Relaxed structures from a DFT study of one triplet O2 molecule in phosphosilicate glass with one P to eight Si (modelled as Si32P4O74)

They can include metastable forms, forms that only their symmetry keeps from distorting, and reference structures, such as a clean host or a free molecule. Many lattices were held, and may come from another functional. Learned potentials proposed many of the starting structures, and made any amorphous part.

A cell of the film with one added O2 (76 O, 4 P and 32 Si atoms, net moment 2 μB), relaxed in r2SCAN+rVV10:
112
Lattice="12.0731 -0.0934 -0.0073 -0.094 11.4388 0.0469 -0.0072 0.0464 11.8446" pbc="T T T"
O 3.036 1.053 0.095
O 0.385 0.653 0.198
Si 4.102 5.93 0.173
O 5.577 1.682 0.257
Si 7.145 1.416 0.439
O 1.335 3.083 0.35
O 7.622 4.827 0.435
Si 8.549 10.191 0.4
O 9.911 11.042 0.369
O 7.311 11.233 0.537
Si 1.624 1.526 0.688
Si 1.446 4.625 0.75
O 4.054 9.872 0.729
O 9.986 2.758 0.815
P 6.967 6.082 0.766
O 3.004 5.022 0.922
O 5.442 5.979 1.118
O 8.589 9.235 1.711
O 7.623 2.178 1.799
O 7.606 6.79 2.022
O 6.04 8.81 2.056
Si 9.131 2.635 2.195
O 0.691 4.826 2.192
Si 4.657 9.601 2.18
O 1.643 1.29 2.278
O 0.726 7.394 2.359
Si 7.505 8.356 2.514
O 4.903 11.022 2.945
O 9.35 4.009 3.043
P 0.543 6.13 3.054
O 3.653 8.694 3.089
O 9.622 1.452 3.173
Si 1.126 0.379 3.484
O 11.539 11.346 3.549
O 1.797 10.417 3.609
O 11.201 5.854 3.702
O 7.72 8.524 4.106
Si 10.268 0.408 4.197
Si 10.288 4.596 4.219
O 1.594 5.86 4.203
Si 2.797 9.38 4.29
O 9.171 10.637 4.589
Si 5.051 11.135 4.557
O 1.513 1.306 4.744
O 11.329 3.489 4.802
O 4.8 1.237 4.944
O 6.547 10.75 4.984
Si 7.879 9.825 5.091
O 2 8.293 5.183
O 3.898 10.185 5.205
O 3.974 6.633 5.344
Si 2.342 6.721 5.362
O 9.367 5.093 5.459
O 10.617 1.117 5.616
Si 11.201 2.534 6.119
O 5.096 3.344 6.143
Si 1.684 1.417 6.314
P 4.676 1.861 6.375
O 6.073 5.684 6.604
Si 4.968 6.852 6.621
O 3.151 1.995 6.669
O 5.774 8.231 6.691
O 8.018 9.391 6.652
O 7.63 3.612 6.834
O 1.818 6.088 6.761
O 0.549 2.407 6.873
Si 9.06 4.361 6.88
O 1.454 11.323 6.937
Si 6.151 4.159 7.104
O 10.194 3.24 7.157
O 5.431 1.183 7.42
Si 6.847 8.94 7.687
O 10.471 10.508 7.696
O 4.028 6.82 7.946
O 9.058 5.415 8.093
O 3.472 10.53 8.076
Si 2.654 5.981 8.151
O 9.595 11.185 8.218
O 6.099 10.166 8.422
P 1.988 10.922 8.353
O 3.1 4.471 8.525
O 5.718 4.059 8.65
O 1.236 9.582 8.676
O 7.406 7.973 8.87
Si 4.708 10.452 9.168
O 1.909 0.534 9.311
O 11.38 5.632 9.301
O 1.814 6.6 9.36
Si 4.354 4.138 9.519
Si 9.791 5.428 9.536
O 4.837 0.271 10.099
O 4.316 9.159 10.079
O 4.035 2.768 10.245
Si 0.435 6.462 10.183
Si 0.617 9.413 10.215
O 9.611 4.023 10.287
O 9.216 6.726 10.323
O 11.528 10.417 10.319
O 10.561 1.532 10.436
Si 8.024 7.814 10.36
O -0.063 7.974 10.438
O 4.506 5.34 10.597
O 8.431 9.276 10.927
O 8.03 2.039 11.05
Si 4.346 1.439 11.086
Si 9.54 2.636 11.087
Si 11.16 0.222 11.191
O 1.895 9.502 11.201
Si 3.416 8.995 11.411
O 0.703 5.616 11.523
O 6.936 7.213 11.452
O 3.482 7.447 11.847

A cell of the film with one added O2 (76 O, 4 P and 32 Si atoms, net moment 2 μB), relaxed in r2SCAN+rVV10:
112
Lattice="12.0731 -0.0934 -0.0073 -0.094 11.4388 0.0469 -0.0072 0.0464 11.8446" pbc="T T T"
O 3.481 7.472 0.035
O 3.066 1.117 0.133
O 0.42 0.717 0.155
Si 4.121 6.013 0.209
O 5.61 1.714 0.33
O 1.363 3.143 0.382
Si 8.602 10.239 0.445
O 9.967 11.084 0.393
Si 7.182 1.461 0.491
O 7.611 4.882 0.498
O 7.365 11.282 0.58
Si 1.641 1.58 0.701
O 10.024 2.796 0.831
Si 1.478 4.684 0.783
P 6.983 6.154 0.814
O 4.062 9.936 0.782
O 3.036 5.083 0.95
O 5.453 6.09 1.161
O 7.679 2.216 1.848
O 8.643 9.292 1.762
O 7.63 6.861 2.066
O 6.09 8.903 2.08
Si 9.189 2.683 2.225
O 0.731 4.881 2.23
Si 4.695 9.67 2.222
O 1.624 1.323 2.287
O 0.769 7.447 2.409
Si 7.542 8.427 2.56
O 4.933 11.092 2.991
O 5.144 3.741 3.116
O 9.412 4.066 3.058
P 0.594 6.181 3.099
O 3.716 8.746 3.14
O 9.699 1.514 3.211
Si 1.159 0.416 3.515
O 6.136 4.313 3.549
O 11.672 -0.071 3.573
O 1.844 10.461 3.627
O 11.258 5.9 3.761
Si 10.307 0.457 4.245
O 1.657 5.907 4.236
O 7.742 8.589 4.157
Si 10.335 4.639 4.252
Si 2.84 9.432 4.329
O 9.188 10.7 4.612
Si 5.081 11.201 4.604
O 1.571 1.353 4.764
O 11.36 3.519 4.838
O 4.846 1.304 4.999
O 6.573 10.809 5.037
Si 7.909 9.89 5.142
O 2.048 8.341 5.22
O 3.924 10.253 5.25
O 4.033 6.691 5.383
Si 2.4 6.77 5.398
O 9.403 5.132 5.486
O 10.645 1.15 5.677
Si 11.234 2.573 6.161
O 5.125 3.405 6.218
Si 1.726 1.463 6.337
P 4.713 1.919 6.433
O 3.185 2.045 6.713
O 6.121 5.742 6.658
Si 5.021 6.915 6.664
O 5.833 8.292 6.731
O 8.069 9.483 6.711
O 1.876 6.132 6.794
O 0.59 2.451 6.899
O 7.67 3.662 6.875
Si 9.1 4.411 6.913
O 1.495 11.368 6.958
O 10.235 3.293 7.198
Si 6.196 4.219 7.16
O 5.465 1.236 7.477
Si 6.895 9.008 7.736
O 4.072 6.89 7.984
O 9.099 5.472 8.12
O 3.517 10.591 8.107
Si 2.706 6.036 8.188
P 2.029 10.974 8.376
O 6.135 10.219 8.48
O 3.165 4.53 8.567
O 5.781 4.126 8.713
O 1.284 9.63 8.697
O 7.453 8.031 8.911
Si 4.74 10.52 9.214
O 1.943 0.587 9.332
O 11.415 5.675 9.338
O 1.85 6.644 9.391
Si 4.413 4.21 9.575
Si 9.825 5.479 9.567
O 4.871 0.343 10.14
O 4.329 9.236 10.13
Si 0.47 6.515 10.213
Si 0.639 9.475 10.226
O 4.097 2.849 10.318
O 9.627 4.074 10.315
O 11.534 10.472 10.285
O 10.55 1.57 10.431
O 9.253 6.772 10.362
Si 8.066 7.866 10.402
O -0.029 8.03 10.454
O 4.548 5.427 10.637
O 8.479 9.323 10.974
Si 4.386 1.502 11.141
O 8.04 2.101 11.091
Si 9.555 2.683 11.108
Si 11.182 0.271 11.178
O 1.9 9.583 11.235
O 6.975 7.272 11.491
Si 3.42 9.071 11.456
O 0.732 5.679 11.562

A cell of the film with one added O2 (76 O, 4 P and 32 Si atoms, net moment 2 μB), relaxed in r2SCAN+rVV10:
112
Lattice="12.0731 -0.0934 -0.0073 -0.094 11.4388 0.0469 -0.0072 0.0464 11.8446" pbc="T T T"
O 0.326 0.647 0.097
O 2.971 1.046 0.067
Si 4.038 5.93 0.148
O 5.514 1.648 0.254
O 1.268 3.076 0.318
O 9.873 11.01 0.326
Si 7.085 1.393 0.422
O 7.548 4.811 0.426
Si 8.505 10.168 0.377
O 7.269 11.214 0.513
Si 1.547 1.512 0.636
Si 1.388 4.615 0.726
P 6.903 6.073 0.747
O 3.973 9.862 0.713
O 9.928 2.723 0.769
O 2.948 5.008 0.892
O 5.375 5.988 1.096
O 8.544 9.221 1.695
O 7.577 2.15 1.78
O 7.543 6.784 2.001
O 5.992 8.815 2.015
O 1.534 1.262 2.224
Si 9.088 2.611 2.161
O 0.644 4.811 2.174
Si 4.601 9.593 2.154
O 0.67 7.379 2.345
Si 7.448 8.351 2.493
O 4.846 11.015 2.918
O 9.311 3.993 2.996
P 0.494 6.113 3.039
O 9.594 1.441 3.148
O 3.615 8.676 3.073
Si 1.064 0.351 3.447
O 11.482 11.302 3.545
O 1.75 10.397 3.557
O 11.155 5.829 3.69
O 7.648 8.516 4.089
Si 10.212 0.386 4.178
Si 10.236 4.567 4.187
O 1.549 5.847 4.185
Si 2.744 9.368 4.261
O 9.1 10.624 4.549
Si 4.99 11.131 4.53
O 1.47 1.283 4.7
O 11.264 3.45 4.772
O 4.75 1.237 4.913
O 6.482 10.741 4.967
Si 7.816 9.819 5.073
O 1.946 8.286 5.158
O 3.832 10.187 5.179
O 3.925 6.633 5.327
Si 2.292 6.715 5.343
O 9.306 5.06 5.422
O 10.554 1.079 5.609
Si 11.141 2.502 6.095
O 5.039 3.339 6.126
Si 1.634 1.396 6.272
P 4.623 1.854 6.347
O 10.893 7.67 6.38
O 3.095 1.983 6.635
O 6.021 5.677 6.587
Si 4.92 6.849 6.604
O 7.973 9.411 6.642
O 1.77 6.083 6.742
O 5.734 8.225 6.67
O 0.497 2.382 6.835
O 7.574 3.599 6.816
Si 9.007 4.341 6.85
O 1.407 11.301 6.895
O 10.139 3.219 7.132
Si 6.096 4.151 7.086
O 5.376 1.171 7.391
O 10.681 8.127 7.497
Si 6.802 8.937 7.671
O 3.978 6.819 7.928
O 3.428 10.517 8.04
O 9.017 5.404 8.055
Si 2.605 5.976 8.133
P 1.942 10.903 8.312
O 6.047 10.151 8.417
O 3.054 4.465 8.505
O 5.669 4.051 8.634
O 1.195 9.56 8.633
O 7.361 7.958 8.844
Si 4.65 10.443 9.149
O 1.857 0.515 9.27
O 11.33 5.603 9.283
O 1.758 6.588 9.339
Si 4.306 4.135 9.504
Si 9.739 5.409 9.505
O 4.777 0.268 10.073
O 4.243 9.157 10.062
O 3.992 2.77 10.24
O 9.538 4.002 10.25
Si 0.378 6.45 10.161
Si 0.549 9.402 10.162
O 11.448 10.404 10.22
O 9.163 6.702 10.297
Si 7.974 7.793 10.335
O 10.459 1.5 10.369
O 11.948 7.87 10.395
O 4.453 5.345 10.572
O 8.381 9.252 10.907
O 7.948 2.031 11.024
Si 9.463 2.612 11.045
Si 11.09 0.2 11.115
Si 4.288 1.429 11.07
O 1.814 9.501 11.168
O 6.883 7.195 11.425
Si 3.335 8.991 11.389
O 0.645 5.615 11.508
O 3.402 7.441 11.822

A cell of the film with one added O2 (76 O, 4 P and 32 Si atoms, net moment 2 μB), relaxed in r2SCAN+rVV10:
112
Lattice="11.4814 -0.0971 -0.2241 -0.0976 11.6864 0.1578 -0.2229 0.1594 11.5289" pbc="T T T"
O 10.406 3.472 -0.133
Si 5.223 1.029 -0.031
O 9.052 8.358 0.012
Si 3.529 8.198 0.22
O 7.814 3.574 0.31
Si 11.266 2.225 0.386
O 10.253 0.95 0.539
Si 9.21 4.386 0.463
O 8.341 10.873 0.873
O 2.177 0.163 1.049
P 5.904 7.105 1.095
O 3.102 9.444 1.119
O 1.546 4.872 1.215
O 4.334 7.129 1.181
O 6.514 8.429 1.174
O 0.375 8.277 1.358
O 5.507 1.037 1.565
O 10.619 10.437 1.601
P 9.528 11.547 1.662
O 9.508 4.783 1.984
O 0.422 2.721 2.072
Si 2.606 10.61 2.102
O 6.393 6.177 2.236
P 1.47 3.889 2.282
O 2.789 3.077 2.542
Si 0.033 9.359 2.494
O 9.252 0.373 2.811
O 5.273 3.947 2.871
Si 5.094 0.442 3.017
O 1.395 10.057 3.013
O 3.805 11.053 3.058
Si 6.218 5.114 3.464
O 10.725 8.562 3.451
Si 4.049 3.157 3.577
Si 9.24 4.842 3.571
O 1.061 4.482 3.675
O 4.54 1.67 3.931
O 7.676 4.576 3.854
O 6.209 11.376 3.903
O 9.639 6.292 4.142
O 10.145 3.708 4.279
Si 10.614 7.474 4.629
O 5.516 5.728 4.795
Si 0.233 3.732 4.873
O 3.582 3.999 4.87
O 0.785 2.214 4.971
O 3.097 6.675 5.133
O 8.023 9.873 5.17
O 0.553 6.97 5.288
Si 7.016 11.135 5.259
Si 4.07 5.433 5.49
O 7.783 0.834 5.561
O 10.011 8.25 5.896
O 1.928 9.03 5.895
O 10.344 0.919 5.981
Si 1.937 7.413 5.999
Si 0.449 1.287 6.27
O 0.474 4.439 6.308
O 1.162 11.595 6.291
Si 8.649 8.961 6.358
O 6.025 10.753 6.512
Si 8.91 1.374 6.563
O 3.616 10.908 6.665
O 8.75 2.963 6.768
O 7.62 7.781 6.788
Si 2.074 10.363 6.773
O 4.014 5.197 7.091
O 4.685 8.642 7.116
P 4.834 10.089 7.23
O 5.278 2.141 7.401
O 2.077 6.906 7.547
O 0.805 2.197 7.591
O 9.022 9.9 7.605
O 8.43 5.375 7.675
Si 0.553 3.802 7.817
O 4.165 2.083 7.908
O 8.805 0.708 8.048
Si 7.718 6.781 8.05
Si 8.987 3.909 8.063
Si 2.913 5.67 8.212
O 10.602 3.948 8.346
O 1.758 9.991 8.315
O 1.814 4.507 8.558
Si 9.491 11.044 8.625
O 11.093 11.287 8.568
O 6.261 6.535 8.684
O 4.967 10.623 8.694
O 8.645 7.543 9.13
O 8.128 3.308 9.312
O 3.813 6.012 9.531
Si 0.934 10.754 9.473
Si 5.396 5.85 9.847
O 1.992 0.215 9.912
O 5.757 4.285 9.954
O 9.188 10.652 10.136
Si 5.21 10.133 10.229
Si 6.937 3.286 10.417
O 10.905 7.255 10.397
O 6.775 9.822 10.363
O 4.273 8.854 10.546
Si 9.302 7.302 10.57
O 6.212 1.862 10.666
O 0.521 9.748 10.652
O 8.818 5.876 11.114
Si 2.093 1.173 11.204
O 3.553 1.891 11.193
O 0.806 2.168 11.158
O 1.998 7.644 11.154
Si 8.163 9.948 11.16
O 4.778 11.335 11.196
O 5.903 6.489 11.282
Si 0.526 8.277 11.326

A cell of the film with one added O2 (76 O, 4 P and 32 Si atoms, net moment 2 μB), relaxed in r2SCAN+rVV10:
112
Lattice="11.4814 -0.0971 -0.2241 -0.0976 11.6864 0.1578 -0.2229 0.1594 11.5289" pbc="T T T"
O 10.378 3.499 -0.09
Si 3.539 8.203 0.079
O 9.178 8.402 0.069
O 7.769 3.622 0.272
Si 11.273 2.292 0.464
Si 9.168 4.426 0.461
O 10.267 1.019 0.697
O 4.506 4.674 0.759
P 5.208 5.936 0.931
O 3.102 9.476 0.937
O 2.293 0.212 1.127
O 4.318 7.211 1.116
O 8.507 10.838 1.088
O 1.438 5.05 1.252
O 0.479 8.176 1.367
O 5.452 1.044 1.456
O 10.873 10.468 1.482
P 9.748 11.51 1.789
O 9.46 4.859 1.973
Si 2.718 10.565 2.048
O 0.456 2.841 2.115
O 6.182 6.011 2.166
P 1.48 4.043 2.295
Si 0.172 9.331 2.439
O 2.828 3.276 2.489
O 6.519 8.859 2.711
O 7.654 8.407 2.798
Si 5.084 0.452 2.92
O 9.616 0.182 3.019
O 1.552 9.964 2.988
O 4.001 10.869 2.951
O 5.472 3.698 3.138
O 10.76 8.648 3.38
Si 6.239 5.059 3.521
Si 4.029 3.13 3.584
Si 9.301 4.94 3.573
O 1.097 4.585 3.721
O 4.286 1.556 3.815
O 6.304 11.603 3.819
O 7.748 4.761 3.929
O 9.785 6.361 4.142
O 10.179 3.758 4.239
Si 10.672 7.615 4.607
O 5.5 5.741 4.791
Si 0.257 3.8 4.886
O 3.558 4.007 4.861
O 0.822 2.286 5.007
O 3.119 6.727 5.119
Si 7.003 11.341 5.232
O 0.621 7.2 5.327
O 7.894 9.996 5.251
O 7.882 1 5.466
Si 4.051 5.448 5.465
O 10.01 8.447 5.802
Si 2.038 7.555 6.006
O 2.152 9.176 5.969
O 10.427 0.949 6.061
Si 0.527 1.364 6.318
O 0.449 4.521 6.323
Si 8.637 9.063 6.346
O 5.871 11.163 6.412
O 1.311 11.708 6.404
Si 8.974 1.468 6.537
O 8.871 3.059 6.764
O 7.712 7.803 6.759
O 4.927 8.805 6.831
Si 2.116 10.43 6.973
O 3.997 5.214 7.064
P 5.01 10.193 7.264
O 3.637 10.952 7.298
O 2.153 7.02 7.544
O 0.852 2.293 7.63
O 9.014 9.95 7.628
Si 0.566 3.892 7.836
O 8.463 5.433 7.762
O 8.695 0.776 7.983
Si 9.045 3.965 8.1
Si 7.754 6.856 8.056
Si 2.924 5.737 8.184
O 10.647 4.032 8.408
O 1.465 9.956 8.37
O 1.812 4.615 8.564
O 6.261 6.66 8.616
O 5.614 10.396 8.706
Si 9.339 11.131 8.658
O 10.927 11.405 8.78
O 8.614 7.648 9.179
O 8.212 3.287 9.32
O 3.843 6.058 9.476
Si 0.755 10.755 9.576
O 5.858 4.313 9.721
Si 5.426 5.858 9.722
O 1.889 0.15 10.005
O 8.812 10.774 10.118
Si 5.309 10.094 10.281
Si 6.954 3.316 10.353
O 10.898 7.171 10.407
O 4.259 8.877 10.4
O 6.192 1.915 10.597
Si 9.303 7.323 10.59
O 0.325 9.712 10.713
O 2.001 7.673 10.992
O 6.648 9.645 11.047
O 4.736 11.409 10.991
O 3.505 1.918 11.086
O 8.761 5.907 11.097
Si 2.072 1.176 11.239
O 0.786 2.169 11.23
O 5.848 6.484 11.2
Si 0.519 8.214 11.307
Si 8.188 9.967 11.34
Si 4.956 1.24 11.386

A cell of the film with one added O2 (76 O, 4 P and 32 Si atoms, net moment 2 μB), relaxed in r2SCAN+rVV10:
112
Lattice="11.4814 -0.0971 -0.2241 -0.0976 11.6864 0.1578 -0.2229 0.1594 11.5289" pbc="T T T"
O 10.41 3.471 -0.132
Si 5.232 1.036 -0.036
O 9.037 8.363 0.026
Si 3.525 8.197 0.203
O 7.819 3.577 0.312
Si 11.269 2.22 0.379
O 10.257 0.943 0.526
Si 9.217 4.386 0.468
O 8.339 10.875 0.892
O 2.173 0.151 1.024
O 4.322 7.099 1.135
P 5.892 7.097 1.081
O 3.119 9.433 1.127
O 1.562 4.852 1.22
O 6.486 8.427 1.169
O 0.37 8.29 1.361
O 5.532 1.057 1.557
O 10.617 10.448 1.63
P 9.529 11.56 1.669
O 9.514 4.779 1.99
O 0.421 2.706 2.069
Si 2.617 10.614 2.089
O 6.369 6.179 2.237
P 1.473 3.869 2.285
Si 0.043 9.37 2.506
O 2.785 3.045 2.552
O 9.253 0.412 2.807
O 5.256 3.951 2.864
Si 5.118 0.457 3.005
O 1.412 10.064 3.012
O 3.812 11.091 3.031
Si 6.203 5.112 3.465
O 10.75 8.57 3.471
Si 4.048 3.145 3.579
Si 9.232 4.854 3.574
O 1.059 4.464 3.675
O 7.667 4.584 3.847
O 4.616 8.485 3.758
O 4.571 1.672 3.936
O 6.23 11.383 3.889
O 9.619 6.312 4.135
O 10.139 3.731 4.298
O 5.729 8.528 4.265
Si 10.608 7.477 4.64
O 5.5 5.696 4.809
Si 0.229 3.725 4.878
O 3.57 3.969 4.879
O 0.754 2.197 4.968
O 3.07 6.629 5.158
O 8.056 9.912 5.194
O 0.533 6.948 5.311
Si 7.011 11.143 5.263
Si 4.055 5.397 5.508
O 7.747 0.851 5.586
O 10.011 8.255 5.909
O 1.921 9.003 5.906
O 10.319 0.904 5.989
Si 1.92 7.385 6.02
Si 0.425 1.268 6.267
O 0.494 4.425 6.312
O 1.133 11.571 6.283
Si 8.657 8.975 6.376
O 5.998 10.734 6.488
Si 8.892 1.375 6.576
O 3.592 10.899 6.674
O 8.747 2.967 6.774
O 7.618 7.798 6.792
Si 2.052 10.345 6.774
O 4.007 5.166 7.109
O 4.661 8.638 7.146
P 4.816 10.087 7.235
O 0.794 2.178 7.587
O 2.067 6.884 7.568
O 9.03 9.896 7.635
O 8.443 5.388 7.671
Si 0.556 3.784 7.82
Si 7.712 6.786 8.047
O 8.788 0.71 8.061
Si 8.992 3.919 8.063
Si 2.909 5.649 8.229
O 10.607 3.945 8.345
O 1.729 9.982 8.316
O 1.815 4.48 8.574
Si 9.486 11.054 8.644
O 11.085 11.31 8.584
O 6.252 6.519 8.665
O 4.973 10.638 8.691
O 8.617 7.546 9.146
O 8.134 3.323 9.314
O 3.811 6.004 9.543
Si 0.929 10.769 9.475
Si 5.398 5.843 9.843
O 2.006 0.228 9.89
O 5.757 4.279 9.957
Si 5.208 10.143 10.227
O 9.188 10.662 10.157
Si 6.943 3.288 10.418
O 10.893 7.291 10.389
O 6.772 9.835 10.37
O 4.266 8.863 10.531
Si 9.29 7.312 10.578
O 6.223 1.859 10.657
O 0.52 9.781 10.671
O 0.81 2.169 11.149
O 8.833 5.88 11.125
O 1.983 7.661 11.14
Si 2.1 1.177 11.191
O 3.559 1.897 11.193
Si 8.157 9.956 11.173
O 4.775 11.341 11.2
O 5.925 6.487 11.27
Si 0.516 8.302 11.326

A cell of the film with one added O2 (76 O, 4 P and 32 Si atoms, net moment 2 μB), relaxed in r2SCAN+rVV10:
112
Lattice="11.4814 -0.0971 -0.2241 -0.0976 11.6864 0.1578 -0.2229 0.1594 11.5289" pbc="T T T"
Si 5.426 1.032 -0.062
O 10.426 3.123 -0.141
O 9.623 5.62 0.059
O 8.861 8.123 0.079
O 10.81 0.513 0.19
O 7.865 3.725 0.299
Si 3.485 8.27 0.412
O 8.504 10.829 0.407
Si 0.033 2.116 0.462
Si 9.396 4.133 0.597
O 2.44 0.26 0.849
P 9.591 0.01 1.091
O 1.525 4.713 1.148
P 5.894 7.203 1.11
O 6.399 8.577 1.117
O 4.333 7.14 1.254
O 0.118 8.683 1.429
O 3.156 9.479 1.401
O 5.593 1.02 1.551
O 8.923 1.134 1.718
O 0.651 2.455 1.959
Si 2.632 10.818 2.109
P 1.554 3.733 2.22
O 9.631 4.135 2.177
O 10.16 10.652 2.185
O 6.461 6.375 2.285
O 2.962 3.096 2.514
Si -0.086 9.712 2.651
O 5.42 4.122 2.91
O 1.262 10.549 2.911
Si 5.174 0.513 3.034
O 3.753 11.281 3.148
O 9.961 6.433 3.41
Si 9.38 4.93 3.543
Si 6.308 5.326 3.534
O 7.47 2.294 3.582
Si 4.208 3.263 3.563
O 1.07 4.306 3.594
O 10.997 8.825 3.744
O 4.763 1.804 3.931
O 7.817 4.974 3.946
O 6.215 11.321 3.93
O 8.61 2.152 3.995
Si 10.672 7.431 4.459
O 10.238 4.148 4.671
O 3.663 4.064 4.848
Si 0.304 3.781 4.93
O 5.535 5.863 4.863
O 0.526 2.177 4.981
O 3.069 6.692 5.174
O 7.978 9.742 5.184
O 0.507 6.855 5.308
Si 6.897 10.936 5.328
Si 4.085 5.487 5.532
O 9.666 7.737 5.666
O 7.607 0.579 5.826
O 1.768 8.97 5.908
Si 1.866 7.353 6.042
O 10.218 0.785 6.081
Si 0.307 1.248 6.299
O 0.881 4.394 6.306
Si 8.697 8.822 6.317
O 1.062 11.576 6.3
O 5.86 10.374 6.441
Si 8.789 1.162 6.734
O 3.505 10.799 6.66
Si 1.943 10.313 6.766
O 8.622 2.749 6.895
O 3.992 5.203 7.127
O 7.625 7.941 7.147
O 4.383 8.472 7.25
O 9.561 9.796 7.275
P 4.65 9.907 7.262
O 8.287 5.308 7.414
O 0.704 2.169 7.6
O 1.994 6.84 7.587
Si 0.608 3.796 7.805
Si 8.95 3.925 7.956
O 10.579 4.048 8.127
Si 7.699 6.657 8.119
O 8.756 0.389 8.174
Si 2.888 5.646 8.261
O 1.652 9.936 8.31
Si 9.642 10.8 8.538
O 1.825 4.452 8.66
O 6.218 6.461 8.709
O 4.87 10.521 8.68
O 11.143 11.37 8.734
O 8.177 3.496 9.325
O 8.7 6.958 9.334
Si 1.047 10.837 9.499
O 3.776 6.015 9.586
O 2.223 0.29 9.72
O 9.263 9.965 9.838
Si 5.357 5.841 9.912
O 5.724 4.278 10.056
O 6.731 9.619 10.2
Si 5.185 10.068 10.22
Si 7.004 3.367 10.44
O 10.929 7.544 10.435
O 6.44 1.871 10.682
O 4.121 8.924 10.653
Si 9.407 7.128 10.753
O 0.756 9.959 10.804
Si 2.353 1.261 11.007
O 3.815 1.952 11.034
O 1.062 2.25 10.966
Si 8.145 9.679 10.964
O 4.972 11.342 11.162
O 5.901 6.547 11.316
O 1.89 7.732 11.505
Si 0.486 8.522 11.485

A cell of the film with one added O2 (76 O, 4 P and 32 Si atoms, net moment 2 μB), relaxed in r2SCAN+rVV10:
112
Lattice="11.4814 -0.0971 -0.2241 -0.0976 11.6864 0.1578 -0.2229 0.1594 11.5289" pbc="T T T"
O 10.365 3.302 -0.147
Si 5.342 1.064 -0.003
O 8.947 8.3 0.021
O 8.505 11.001 0.092
O 10.699 0.709 0.228
O 7.794 3.871 0.234
Si 11.433 2.182 0.268
Si 3.473 8.266 0.311
O 9.582 5.792 0.408
Si 9.303 4.232 0.659
O 2.279 0.296 0.919
P 9.544 -0.047 1.009
P 5.86 7.175 1.139
O 1.434 4.89 1.206
O 4.288 7.171 1.232
O 6.425 8.52 1.166
O 3.064 9.498 1.24
O 0.229 8.39 1.348
O 5.453 1.088 1.613
O 10.181 10.382 1.705
O 8.828 0.803 1.944
O 0.539 2.63 1.996
Si 2.524 10.762 2.068
O 9.436 3.955 2.225
Si 11.352 9.393 2.236
P 1.457 3.895 2.264
O 6.369 6.298 2.315
O 2.853 3.231 2.536
O 1.175 10.353 2.844
O 5.36 4.043 3.004
Si 5.005 0.517 3.062
O 3.643 11.207 3.119
O 9.985 6.155 3.532
O 10.81 8.648 3.523
Si 4.076 3.274 3.623
O 0.971 4.457 3.647
Si 9.284 4.705 3.628
Si 6.235 5.273 3.588
O 10.864 0.329 3.682
O 4.527 1.776 3.976
O 7.723 4.85 4.032
O 6.07 11.378 3.961
O 10.083 11.13 4.337
Si 10.538 7.365 4.433
O 10.154 3.812 4.667
O 3.549 4.105 4.9
O 5.445 5.873 4.883
Si 0.292 3.813 4.982
O 0.859 2.304 5.092
O 2.964 6.742 5.18
O 7.673 9.733 5.296
Si 6.895 11.145 5.308
O 7.939 0.736 5.394
O 0.385 7.053 5.46
O 9.383 7.733 5.474
Si 3.985 5.538 5.553
O 1.85 9.11 5.888
Si 1.818 7.494 6.058
O 10.394 1.18 6.2
Si 8.61 8.861 6.288
Si 0.505 1.425 6.418
O 0.696 4.558 6.358
O 1.102 11.679 6.407
Si 8.849 1.313 6.584
O 5.934 11.108 6.639
O 3.531 10.985 6.694
Si 2.006 10.415 6.806
O 8.465 2.844 6.854
O 4.814 8.814 7.037
O 9.667 9.875 7.001
O 3.889 5.291 7.154
P 4.795 10.255 7.264
O 8.248 5.374 7.448
O 7.769 8.051 7.398
O 2.025 7.059 7.62
O 0.91 2.337 7.717
O 8.693 0.376 7.919
Si 0.549 3.932 7.868
Si 8.855 3.953 7.961
O 10.485 4.015 8.164
Si 7.667 6.683 8.228
Si 2.825 5.804 8.297
O 1.685 9.985 8.334
Si 9.623 10.826 8.314
O 1.693 4.698 8.719
O 6.133 6.531 8.689
O 11.094 11.4 8.668
O 4.806 10.711 8.756
O 8.08 3.467 9.304
O 9.16 9.904 9.528
Si 0.96 10.834 9.499
O 3.732 6.117 9.616
O 8.529 6.719 9.58
O 2.083 0.291 9.816
Si 5.309 5.892 9.91
O 5.639 4.315 9.997
O 6.692 9.628 10.167
Si 5.174 10.138 10.239
O 10.882 7.403 10.344
Si 6.914 3.418 10.426
O 4.16 8.937 10.605
O 0.57 9.888 10.735
O 6.349 1.942 10.766
Si 8.165 9.762 10.78
Si 9.372 7.135 10.865
O 1.002 2.353 11.026
Si 2.234 1.29 11.074
O 3.717 1.934 11.067
O 5.865 6.526 11.338
O 1.937 7.711 11.258
Si 0.483 8.388 11.344
O 4.973 11.355 11.258
